Relaxed structures from a DFT study of Mo on Cu's site at the 1/2⟨110⟩ edge dislocation in Cu (Fm-3m)

They can include metastable forms and reference structures, such as a clean host or a free molecule. Learned potentials proposed many of the starting structures, and made any amorphous part.

The defect in the dipole's cell (Cu743Mo), relaxed in PBEsol with the first 504 atoms held:
744
Lattice="39.2928 0 0 0.0652 24.6673 2.1821 0 0 8.7284" pbc="T T T"
Cu 5.089 1.185 0.643
Cu 7.713 1.241 0.63
Cu 12.999 1.242 0.629
Cu 15.63 1.194 0.639
Cu 10.354 1.254 0.627
Cu 18.799 7.198 0.646
Cu 23.487 0.863 0.704
Cu 20.872 0.974 0.684
Cu 18.251 1.096 0.66
Cu 4.413 7.314 0.707
Cu 16.393 7.328 0.745
Cu 6.801 7.376 0.841
Cu 14.007 7.36 0.882
Cu 9.194 7.347 0.952
Cu 11.606 7.337 0.968
Cu 11.69 3.262 1.247
Cu 1.09 3.043 1.344
Cu 19.637 3.057 1.338
Cu 3.714 3.163 1.313
Cu 6.355 3.248 1.277
Cu 14.358 3.248 1.267
Cu 17.007 3.177 1.303
Cu 9.016 3.266 1.251
Cu 25.071 9.005 1.345
Cu 27.552 8.967 1.328
Cu 30.038 8.955 1.322
Cu 32.524 8.962 1.328
Cu 35.009 8.998 1.342
Cu 27.433 2.8 1.384
Cu 22.25 2.94 1.364
Cu 24.846 2.852 1.379
Cu 22.6 9.085 1.366
Cu 37.483 9.075 1.36
Cu 0.648 9.191 1.385
Cu 20.147 9.207 1.397
Cu 3.089 9.328 1.43
Cu 17.708 9.346 1.448
Cu 22.742 15.31 1.433
Cu 5.526 9.432 1.498
Cu 15.269 9.433 1.52
Cu 20.303 15.45 1.482
Cu 5.437 15.64 1.531
Cu 15.375 15.643 1.532
Cu 17.848 15.568 1.511
Cu 7.921 15.679 1.546
Cu 12.893 15.679 1.548
Cu 10.399 9.442 1.607
Cu 12.832 9.444 1.587
Cu 7.966 9.455 1.571
Cu 10.407 15.689 1.554
Cu 10.356 5.27 1.825
Cu 13.034 5.269 1.841
Cu 4.961 5.233 1.935
Cu 15.742 5.24 1.909
Cu 7.671 5.276 1.856
Cu 21.044 5.02 2.031
Cu 38.989 5.01 2.039
Cu 2.3 5.124 2.001
Cu 18.425 5.138 1.986
Cu 28.745 4.833 2.072
Cu 31.298 4.831 2.073
Cu 23.625 4.925 2.056
Cu 26.189 4.862 2.068
Cu 33.853 4.858 2.071
Cu 36.414 4.918 2.061
Cu 23.883 11.112 2.106
Cu 26.346 11.054 2.075
Cu 21.429 11.22 2.137
Cu 24.061 17.325 2.143
Cu 1.818 11.341 2.164
Cu 18.982 11.357 2.171
Cu 4.266 11.46 2.203
Cu 6.72 11.522 2.248
Cu 16.533 11.468 2.212
Cu 21.652 17.459 2.234
Cu 24.803 23.457 2.235
Cu 22.181 23.559 2.213
Cu 19.561 23.681 2.189
Cu 3.9 23.779 2.171
Cu 16.947 23.789 2.17
Cu 6.506 23.856 2.16
Cu 9.114 23.892 2.158
Cu 11.727 23.894 2.159
Cu 14.338 23.862 2.16
Cu 9.175 11.532 2.286
Cu 11.625 11.528 2.291
Cu 14.078 11.518 2.26
Cu 19.193 17.585 2.266
Cu 6.636 17.729 2.274
Cu 14.188 17.732 2.275
Cu 16.699 17.677 2.273
Cu 9.154 17.755 2.276
Cu 11.671 17.755 2.277
Cu 3.779 1.138 2.835
Cu 6.399 1.22 2.817
Cu 14.316 1.224 2.814
Cu 16.941 1.15 2.831
Cu 9.031 1.251 2.81
Cu 11.678 1.251 2.809
Cu 24.998 6.94 2.784
Cu 27.512 6.899 2.781
Cu 30.03 6.886 2.78
Cu 32.547 6.896 2.782
Cu 35.064 6.934 2.784
Cu 22.495 7.017 2.787
Cu 37.572 7.008 2.784
Cu 0.765 7.115 2.794
Cu 20.02 7.13 2.805
Cu 3.209 7.248 2.841
Cu 25.143 13.148 2.826
Cu 24.791 0.82 2.893
Cu 22.18 0.915 2.877
Cu 19.562 1.036 2.854
Cu 17.591 7.269 2.869
Cu 22.69 13.235 2.871
Cu 20.244 13.369 2.907
Cu 17.794 13.494 2.938
Cu 5.608 7.36 2.953
Cu 15.2 7.36 2.996
Cu 5.47 13.57 2.965
Cu 7.936 13.607 2.993
Cu 10.403 13.612 3.007
Cu 12.869 13.604 2.997
Cu 15.334 13.572 2.97
Cu 20.692 19.578 3.042
Cu 18.099 19.684 3.009
Cu 5.306 19.753 2.991
Cu 7.864 19.8 2.985
Cu 10.417 19.815 2.985
Cu 12.971 19.803 2.987
Cu 15.529 19.76 2.993
Cu 12.81 7.347 3.118
Cu 7.995 7.365 3.088
Cu 23.334 19.458 3.099
Cu 10.399 7.336 3.155
Cu 7.683 3.263 3.444
Cu 10.353 3.264 3.428
Cu 13.026 3.259 3.437
Cu 20.946 2.996 3.534
Cu 2.4 3.104 3.512
Cu 18.324 3.12 3.504
Cu 5.032 3.214 3.477
Cu 15.685 3.222 3.467
Cu 23.833 9.04 3.537
Cu 26.311 8.982 3.518
Cu 28.795 8.958 3.506
Cu 31.281 8.956 3.506
Cu 33.767 8.975 3.517
Cu 36.248 9.031 3.533
Cu 26.14 2.821 3.565
Cu 23.549 2.892 3.555
Cu 21.371 9.142 3.562
Cu 38.715 9.129 3.553
Cu 1.87 9.259 3.587
Cu 18.926 9.278 3.602
Cu 4.307 9.389 3.643
Cu 23.96 15.253 3.582
Cu 21.523 15.38 3.643
Cu 14.05 9.445 3.74
Cu 16.489 9.4 3.664
Cu 6.747 9.452 3.719
Cu 19.077 15.513 3.68
Cu 4.199 15.605 3.705
Cu 16.613 15.611 3.704
Cu 6.678 15.664 3.721
Cu 9.164 15.687 3.733
Cu 11.65 15.686 3.735
Cu 14.135 15.665 3.723
Cu 22.108 21.536 3.732
Cu 19.487 21.659 3.703
Cu 6.545 21.821 3.673
Cu 14.296 21.827 3.674
Cu 16.885 21.76 3.683
Cu 9.128 21.856 3.671
Cu 11.711 21.858 3.672
Cu 9.183 9.448 3.778
Cu 11.615 9.441 3.786
Cu 9.018 5.274 4.016
Cu 11.693 5.269 4.009
Cu 17.093 5.196 4.133
Cu 6.315 5.265 4.074
Cu 14.385 5.262 4.051
Cu 24.909 4.889 4.246
Cu 35.132 4.884 4.25
Cu 22.338 4.968 4.228
Cu 37.699 4.961 4.234
Cu 0.993 5.065 4.204
Cu 19.741 5.077 4.194
Cu 3.622 5.183 4.154
Cu 27.579 11.041 4.244
Cu 27.468 4.844 4.253
Cu 30.021 4.828 4.255
Cu 32.575 4.841 4.255
Cu 25.114 11.077 4.273
Cu 22.654 11.16 4.304
Cu 20.205 11.288 4.336
Cu 5.203 23.822 4.347
Cu 15.642 23.831 4.346
Cu 7.809 23.879 4.34
Cu 10.42 23.897 4.341
Cu 13.033 23.882 4.341
Cu 3.041 11.406 4.365
Cu 17.758 11.419 4.373
Cu 5.492 11.499 4.407
Cu 15.305 11.501 4.418
Cu 22.862 17.388 4.38
Cu 20.428 17.526 4.438
Cu 23.492 23.503 4.407
Cu 20.87 23.62 4.383
Cu 18.253 23.739 4.361
Cu 7.948 11.531 4.452
Cu 10.4 11.53 4.475
Cu 12.851 11.526 4.461
Cu 17.949 17.636 4.453
Cu 5.379 17.704 4.455
Cu 7.895 17.745 4.457
Cu 12.93 17.747 4.459
Cu 15.445 17.709 4.456
Cu 10.413 17.758 4.459
Cu 20.872 0.974 5.048
Cu 18.251 1.096 5.024
Cu 5.089 1.185 5.007
Cu 7.713 1.241 4.994
Cu 12.999 1.242 4.993
Cu 15.63 1.194 5.003
Cu 10.354 1.254 4.991
Cu 26.254 6.915 4.964
Cu 28.771 6.889 4.962
Cu 31.288 6.888 4.963
Cu 33.806 6.911 4.966
Cu 23.744 6.974 4.967
Cu 36.32 6.966 4.966
Cu 21.253 7.069 4.975
Cu 38.819 7.058 4.969
Cu 1.993 7.179 4.992
Cu 18.799 7.198 5.011
Cu 23.916 13.183 5.031
Cu 23.487 0.863 5.068
Cu 4.413 7.314 5.071
Cu 16.393 7.328 5.109
Cu 21.467 13.3 5.072
Cu 19.02 13.436 5.105
Cu 4.239 13.533 5.133
Cu 16.565 13.54 5.136
Cu 6.801 7.376 5.206
Cu 14.007 7.36 5.246
Cu 6.703 13.594 5.162
Cu 9.17 13.612 5.185
Cu 11.636 13.61 5.187
Cu 14.101 13.593 5.167
Cu 22.005 19.517 5.248
Cu 19.391 19.634 5.205
Cu 16.812 19.727 5.182
Cu 6.586 19.781 5.169
Cu 9.141 19.811 5.166
Cu 11.694 19.812 5.167
Cu 14.249 19.785 5.171
Cu 9.194 7.347 5.316
Cu 11.606 7.337 5.332
Cu 6.355 3.248 5.641
Cu 14.358 3.248 5.632
Cu 9.016 3.266 5.615
Cu 11.69 3.262 5.612
Cu 27.433 2.8 5.749
Cu 22.25 2.94 5.728
Cu 24.846 2.852 5.743
Cu 1.09 3.043 5.708
Cu 19.637 3.057 5.702
Cu 3.714 3.163 5.677
Cu 17.007 3.177 5.668
Cu 25.071 9.005 5.709
Cu 27.552 8.967 5.693
Cu 30.038 8.955 5.686
Cu 32.524 8.962 5.692
Cu 35.009 8.998 5.707
Cu 22.6 9.085 5.73
Cu 37.483 9.075 5.724
Cu 0.648 9.191 5.75
Cu 20.147 9.207 5.761
Cu 3.089 9.328 5.794
Cu 17.708 9.346 5.812
Cu 22.742 15.31 5.798
Cu 20.303 15.45 5.846
Cu 5.526 9.432 5.862
Cu 15.269 9.433 5.884
Cu 7.966 9.455 5.936
Cu 5.437 15.64 5.896
Cu 15.375 15.643 5.896
Cu 17.848 15.568 5.875
Cu 7.921 15.679 5.91
Cu 10.407 15.689 5.918
Cu 12.893 15.679 5.912
Cu 23.424 21.477 5.933
Cu 20.795 21.598 5.898
Cu 18.184 21.713 5.874
Cu 5.251 21.791 5.859
Cu 7.837 21.843 5.854
Cu 13.003 21.847 5.855
Cu 15.589 21.798 5.86
Cu 10.42 21.861 5.854
Cu 10.399 9.442 5.971
Cu 12.832 9.444 5.951
Cu 7.671 5.276 6.22
Cu 10.356 5.27 6.189
Cu 13.034 5.268 6.205
Cu 18.425 5.138 6.35
Cu 4.961 5.233 6.299
Cu 15.742 5.24 6.273
Cu 28.745 4.833 6.436
Cu 31.298 4.831 6.437
Cu 23.625 4.925 6.421
Cu 26.189 4.862 6.432
Cu 33.853 4.858 6.435
Cu 36.414 4.918 6.425
Cu 21.044 5.02 6.395
Cu 38.989 5.01 6.403
Cu 2.3 5.124 6.365
Cu 26.346 11.054 6.439
Cu 23.883 11.112 6.471
Cu 21.429 11.22 6.501
Cu 1.818 11.341 6.528
Cu 18.982 11.357 6.535
Cu 24.061 17.325 6.507
Cu 3.9 23.779 6.536
Cu 16.947 23.789 6.534
Cu 6.506 23.856 6.524
Cu 9.114 23.892 6.523
Cu 11.727 23.894 6.523
Cu 14.338 23.862 6.525
Cu 4.266 11.46 6.567
Cu 6.72 11.522 6.612
Cu 9.175 11.532 6.65
Cu 14.078 11.518 6.624
Cu 16.533 11.468 6.577
Cu 21.652 17.459 6.599
Cu 19.193 17.585 6.631
Cu 6.636 17.729 6.638
Cu 14.188 17.732 6.639
Cu 16.699 17.677 6.637
Cu 9.154 17.755 6.641
Cu 11.671 17.755 6.642
Cu 24.803 23.457 6.599
Cu 22.181 23.559 6.577
Cu 19.561 23.681 6.553
Cu 11.625 11.528 6.655
Cu 24.998 6.94 7.148
Cu 27.512 6.899 7.145
Cu 30.03 6.886 7.144
Cu 32.547 6.896 7.146
Cu 35.064 6.934 7.148
Cu 37.572 7.008 7.148
Cu 22.18 0.915 7.241
Cu 19.562 1.036 7.218
Cu 3.779 1.138 7.199
Cu 6.399 1.22 7.181
Cu 14.316 1.224 7.178
Cu 16.941 1.15 7.195
Cu 9.031 1.251 7.173
Cu 11.678 1.251 7.173
Cu 22.495 7.017 7.151
Cu 0.765 7.115 7.157
Cu 20.02 7.13 7.168
Cu 3.209 7.248 7.204
Cu 17.591 7.269 7.233
Cu 25.143 13.148 7.19
Cu 22.69 13.235 7.235
Cu 24.791 0.82 7.256
Cu 5.608 7.36 7.316
Cu 20.244 13.369 7.271
Cu 17.794 13.494 7.303
Cu 5.47 13.57 7.33
Cu 15.334 13.572 7.334
Cu 7.864 19.8 7.349
Cu 10.417 19.815 7.349
Cu 15.2 7.36 7.36
Cu 7.936 13.607 7.357
Cu 10.403 13.612 7.371
Cu 12.869 13.604 7.362
Cu 20.692 19.578 7.406
Cu 18.099 19.684 7.374
Cu 5.306 19.753 7.355
Cu 12.971 19.803 7.351
Cu 15.529 19.76 7.357
Cu 10.399 7.336 7.519
Cu 12.809 7.347 7.482
Cu 7.995 7.365 7.452
Cu 23.334 19.458 7.463
Cu 5.032 3.214 7.841
Cu 15.685 3.222 7.83
Cu 7.683 3.263 7.808
Cu 10.353 3.264 7.792
Cu 13.026 3.259 7.801
Cu 26.14 2.821 7.929
Cu 23.549 2.892 7.919
Cu 20.946 2.996 7.898
Cu 2.4 3.104 7.875
Cu 18.324 3.12 7.868
Cu 23.833 9.04 7.901
Cu 26.311 8.982 7.882
Cu 28.795 8.958 7.869
Cu 31.281 8.956 7.869
Cu 33.767 8.975 7.881
Cu 36.248 9.031 7.896
Cu 21.371 9.142 7.926
Cu 38.715 9.129 7.917
Cu 23.96 15.253 7.947
Cu 1.87 9.259 7.951
Cu 18.926 9.278 7.965
Cu 4.307 9.389 8.007
Cu 16.489 9.4 8.028
Cu 21.523 15.379 8.007
Cu 19.077 15.513 8.045
Cu 6.545 21.821 8.037
Cu 14.296 21.827 8.038
Cu 16.885 21.76 8.048
Cu 9.128 21.856 8.036
Cu 11.711 21.858 8.036
Cu 9.183 9.448 8.142
Cu 14.05 9.445 8.104
Cu 6.747 9.452 8.083
Cu 4.199 15.605 8.07
Cu 16.613 15.611 8.069
Cu 6.678 15.664 8.086
Cu 9.164 15.687 8.098
Cu 11.65 15.686 8.099
Cu 14.135 15.665 8.088
Cu 22.108 21.536 8.097
Cu 19.487 21.659 8.067
Cu 11.615 9.441 8.15
Cu 6.315 5.265 8.438
Cu 9.018 5.274 8.38
Cu 11.693 5.269 8.373
Cu 14.385 5.262 8.414
Cu 3.622 5.183 8.518
Cu 17.093 5.196 8.497
Cu 27.468 4.844 8.616
Cu 30.021 4.828 8.618
Cu 32.575 4.841 8.619
Cu 24.909 4.889 8.609
Cu 35.132 4.884 8.613
Cu 22.338 4.968 8.592
Cu 37.699 4.961 8.597
Cu 0.993 5.065 8.568
Cu 19.741 5.077 8.558
Cu 27.579 11.041 8.608
Cu 25.114 11.077 8.637
Cu 22.654 11.16 8.668
Cu 20.205 11.288 8.699
Cu 3.041 11.406 8.729
Cu 17.758 11.419 8.737
Cu 22.862 17.388 8.744
Cu 20.87 23.62 8.748
Cu 18.253 23.739 8.725
Cu 5.203 23.822 8.711
Cu 15.642 23.831 8.711
Cu 7.809 23.879 8.705
Cu 10.42 23.897 8.706
Cu 13.033 23.882 8.706
Cu 5.492 11.499 8.771
Cu 7.948 11.531 8.816
Cu 10.4 11.53 8.839
Cu 12.851 11.526 8.825
Cu 15.305 11.501 8.782
Cu 20.428 17.526 8.803
Cu 17.949 17.636 8.818
Cu 5.379 17.704 8.82
Cu 7.895 17.745 8.822
Cu 12.93 17.747 8.823
Cu 15.445 17.709 8.821
Cu 10.413 17.758 8.824
Cu 23.492 23.503 8.771
Cu 26.254 6.915 9.328
Cu 28.771 6.889 9.326
Cu 31.288 6.888 9.327
Cu 33.806 6.911 9.329
Cu 23.744 6.974 9.331
Cu 36.32 6.966 9.33
Cu 21.253 7.069 9.338
Cu 38.819 7.058 9.332
Cu 1.993 7.179 9.356
Cu 23.916 13.183 9.396
Cu 21.467 13.3 9.436
Cu 19.02 13.436 9.47
Cu 4.239 13.533 9.498
Cu 16.565 13.54 9.501
Cu 6.703 13.594 9.527
Cu 9.17 13.612 9.549
Cu 14.101 13.593 9.532
Cu 16.812 19.727 9.546
Cu 6.586 19.781 9.534
Cu 9.141 19.811 9.531
Cu 11.694 19.812 9.532
Cu 14.249 19.785 9.536
Cu 11.636 13.61 9.552
Cu 22.005 19.517 9.613
Cu 19.391 19.634 9.57
Cu 18.184 21.713 10.239
Cu 5.251 21.791 10.224
Cu 7.837 21.843 10.218
Cu 13.003 21.847 10.22
Cu 15.589 21.798 10.224
Cu 10.42 21.861 10.219
Cu 23.424 21.477 10.297
Cu 20.795 21.598 10.263
Cu 26.095 0.788 0.714
Cu 28.708 0.75 0.712
Cu 31.319 0.751 0.713
Cu 33.927 0.79 0.709
Cu 36.534 0.861 0.701
Cu 39.146 0.966 0.684
Cu 2.471 1.084 0.664
Cu 30.016 2.783 1.383
Cu 32.598 2.798 1.384
Cu 35.184 2.849 1.379
Cu 37.776 2.934 1.364
Cu 25.178 15.216 1.362
Cu 34.923 15.184 1.378
Cu 37.356 15.313 1.449
Cu 0.506 15.443 1.49
Cu 2.962 15.559 1.515
Cu 28.841 17.305 1.916
Cu 31.246 17.299 1.917
Cu 33.618 17.186 2.006
Cu 26.445 17.281 2.006
Cu 28.81 11.032 2.053
Cu 31.277 11.028 2.055
Cu 33.745 11.041 2.078
Cu 36.211 11.1 2.105
Cu 38.666 11.208 2.132
Cu 36.006 17.343 2.184
Cu 27.431 23.405 2.243
Cu 30.081 23.386 2.242
Cu 32.718 23.406 2.236
Cu 35.347 23.462 2.225
Cu 37.966 23.555 2.21
Cu 1.292 23.673 2.189
Cu 38.444 17.457 2.251
Cu 1.625 17.575 2.27
Cu 4.124 17.669 2.273
Cu 27.597 13.119 2.782
Cu 30.046 13.111 2.763
Cu 32.498 13.101 2.788
Cu 34.956 13.126 2.834
Cu 27.399 0.766 2.897
Cu 30.005 0.758 2.899
Cu 32.624 0.762 2.894
Cu 35.231 0.817 2.889
Cu 37.848 0.921 2.879
Cu 1.163 1.026 2.858
Cu 37.41 13.225 2.871
Cu 0.56 13.36 2.909
Cu 3.01 13.483 2.938
Cu 0.172 19.57 3.036
Cu 2.746 19.673 3.006
Cu 36.842 19.469 3.085
Mo 34.139 19.347 3.159
Cu 26.034 19.385 3.179
Cu 28.723 19.376 3.225
Cu 31.408 19.375 3.224
Cu 39.081 2.99 3.54
Cu 26.399 15.201 3.505
Cu 28.835 15.203 3.454
Cu 31.265 15.194 3.458
Cu 33.699 15.164 3.523
Cu 28.721 2.792 3.568
Cu 31.309 2.786 3.566
Cu 33.89 2.821 3.562
Cu 36.477 2.886 3.555
Cu 36.145 15.231 3.597
Cu 38.576 15.378 3.651
Cu 1.733 15.504 3.687
Cu 38.055 21.543 3.73
Cu 1.365 21.652 3.704
Cu 3.96 21.752 3.683
Cu 24.742 21.43 3.769
Cu 27.398 21.388 3.798
Cu 30.064 21.386 3.806
Cu 32.724 21.407 3.799
Cu 35.436 21.463 3.77
Cu 27.642 17.294 4.13
Cu 30.052 17.306 4.087
Cu 32.464 17.284 4.145
Cu 30.044 11.031 4.232
Cu 32.511 11.031 4.247
Cu 34.978 11.062 4.275
Cu 37.44 11.149 4.299
Cu 0.597 11.274 4.33
Cu 34.85 17.212 4.328
Cu 25.255 17.289 4.258
Cu 37.237 17.391 4.406
Cu 0.386 17.52 4.444
Cu 26.115 23.425 4.423
Cu 28.748 23.399 4.427
Cu 31.382 23.409 4.43
Cu 34.034 23.43 4.413
Cu 36.674 23.523 4.407
Cu 39.281 23.618 4.384
Cu 2.598 23.729 4.363
Cu 2.87 17.626 4.455
Cu 28.823 13.116 4.949
Cu 2.473 1.085 5.029
Cu 26.369 13.127 4.984
Cu 31.273 13.108 4.953
Cu 33.727 13.109 4.993
Cu 36.184 13.166 5.037
Cu 31.322 0.748 5.077
Cu 26.094 0.788 5.078
Cu 28.705 0.752 5.08
Cu 33.928 0.787 5.069
Cu 36.534 0.858 5.064
Cu 39.147 0.965 5.051
Cu 38.631 13.292 5.073
Cu 1.784 13.425 5.107
Cu 38.168 19.515 5.233
Cu 1.461 19.625 5.205
Cu 4.028 19.717 5.179
Cu 24.676 19.411 5.32
Cu 35.525 19.391 5.325
Cu 27.382 19.376 5.393
Cu 30.05 19.374 5.406
Cu 32.727 19.37 5.412
Cu 30.05 15.203 5.629
Cu 30.017 2.783 5.748
Cu 32.6 2.797 5.748
Cu 35.183 2.847 5.744
Cu 37.776 2.933 5.729
Cu 25.179 15.215 5.726
Cu 27.616 15.197 5.654
Cu 32.481 15.182 5.667
Cu 34.925 15.175 5.76
Cu 37.358 15.306 5.809
Cu 0.505 15.443 5.853
Cu 2.963 15.559 5.879
Cu 34.087 21.378 5.935
Cu 36.743 21.478 5.927
Cu 0.065 21.597 5.902
Cu 2.665 21.705 5.874
Cu 26.068 21.4 5.967
Cu 28.73 21.385 5.99
Cu 31.393 21.384 5.988
Cu 28.84 17.303 6.277
Cu 31.25 17.295 6.282
Cu 28.811 11.034 6.417
Cu 31.277 11.03 6.419
Cu 33.745 11.042 6.441
Cu 26.446 17.28 6.371
Cu 33.644 17.26 6.401
Cu 36.21 11.099 6.469
Cu 38.665 11.21 6.497
Cu 36.037 17.314 6.553
Cu 38.455 17.457 6.614
Cu 1.627 17.576 6.636
Cu 4.125 17.669 6.637
Cu 27.429 23.406 6.611
Cu 30.071 23.395 6.61
Cu 32.723 23.394 6.597
Cu 35.346 23.45 6.585
Cu 37.971 23.556 6.575
Cu 1.295 23.675 6.557
Cu 27.596 13.118 7.145
Cu 30.047 13.113 7.126
Cu 37.839 0.909 7.239
Cu 1.162 1.025 7.221
Cu 32.5 13.105 7.153
Cu 34.957 13.124 7.204
Cu 37.407 13.229 7.238
Cu 30.015 0.745 7.258
Cu 27.401 0.764 7.261
Cu 32.626 0.76 7.256
Cu 35.23 0.815 7.251
Cu 0.56 13.36 7.272
Cu 3.01 13.484 7.302
Cu 36.857 19.452 7.448
Cu 0.164 19.572 7.401
Cu 2.745 19.674 7.372
Cu 26.033 19.385 7.544
Cu 34.133 19.372 7.516
Cu 28.725 19.375 7.591
Cu 31.379 19.366 7.587
Cu 28.829 15.2 7.816
Cu 31.259 15.189 7.82
Cu 28.725 2.787 7.93
Cu 31.309 2.784 7.93
Cu 33.89 2.819 7.927
Cu 36.477 2.885 7.919
Cu 39.078 2.986 7.902
Cu 26.398 15.199 7.87
Cu 33.699 15.182 7.887
Cu 36.141 15.245 7.967
Cu 38.577 15.377 8.017
Cu 3.96 21.752 8.049
Cu 1.732 15.505 8.05
Cu 24.744 21.43 8.134
Cu 32.752 21.37 8.135
Cu 35.41 21.426 8.107
Cu 38.043 21.534 8.096
Cu 1.367 21.653 8.069
Cu 27.397 21.388 8.164
Cu 30.071 21.38 8.174
Cu 30.041 17.304 8.45
Cu 27.639 17.293 8.496
Cu 32.441 17.263 8.5
Cu 30.041 11.026 8.594
Cu 32.511 11.029 8.611
Cu 34.979 11.06 8.64
Cu 25.253 17.288 8.622
Cu 37.44 11.149 8.664
Cu 0.596 11.275 8.693
Cu 34.831 17.272 8.654
Cu 39.276 23.613 8.748
Cu 2.599 23.729 8.728
Cu 37.233 17.388 8.773
Cu 0.386 17.519 8.812
Cu 2.872 17.626 8.82
Cu 26.114 23.426 8.788
Cu 28.753 23.394 8.793
Cu 31.406 23.386 8.786
Cu 34.034 23.425 8.766
Cu 36.654 23.5 8.763
Cu 26.369 13.128 9.349
Cu 28.82 13.116 9.314
Cu 31.266 13.095 9.313
Cu 33.728 13.105 9.354
Cu 36.186 13.169 9.401
Cu 38.632 13.292 9.438
Cu 1.784 13.425 9.471
Cu 4.027 19.717 9.544
Cu 35.505 19.413 9.628
Cu 38.156 19.512 9.61
Cu 1.456 19.624 9.564
Cu 32.762 19.35 9.706
Cu 24.677 19.412 9.685
Cu 27.384 19.376 9.755
Cu 30.06 19.372 9.782
Cu 32.467 15.147 10.02
Cu 27.614 15.198 10.021
Cu 30.046 15.201 9.994
Cu 2.661 21.704 10.24
Cu 26.07 21.4 10.333
Cu 31.419 21.368 10.34
Cu 34.08 21.409 10.304
Cu 36.727 21.479 10.286
Cu 0.056 21.592 10.262
Cu 28.737 21.381 10.352
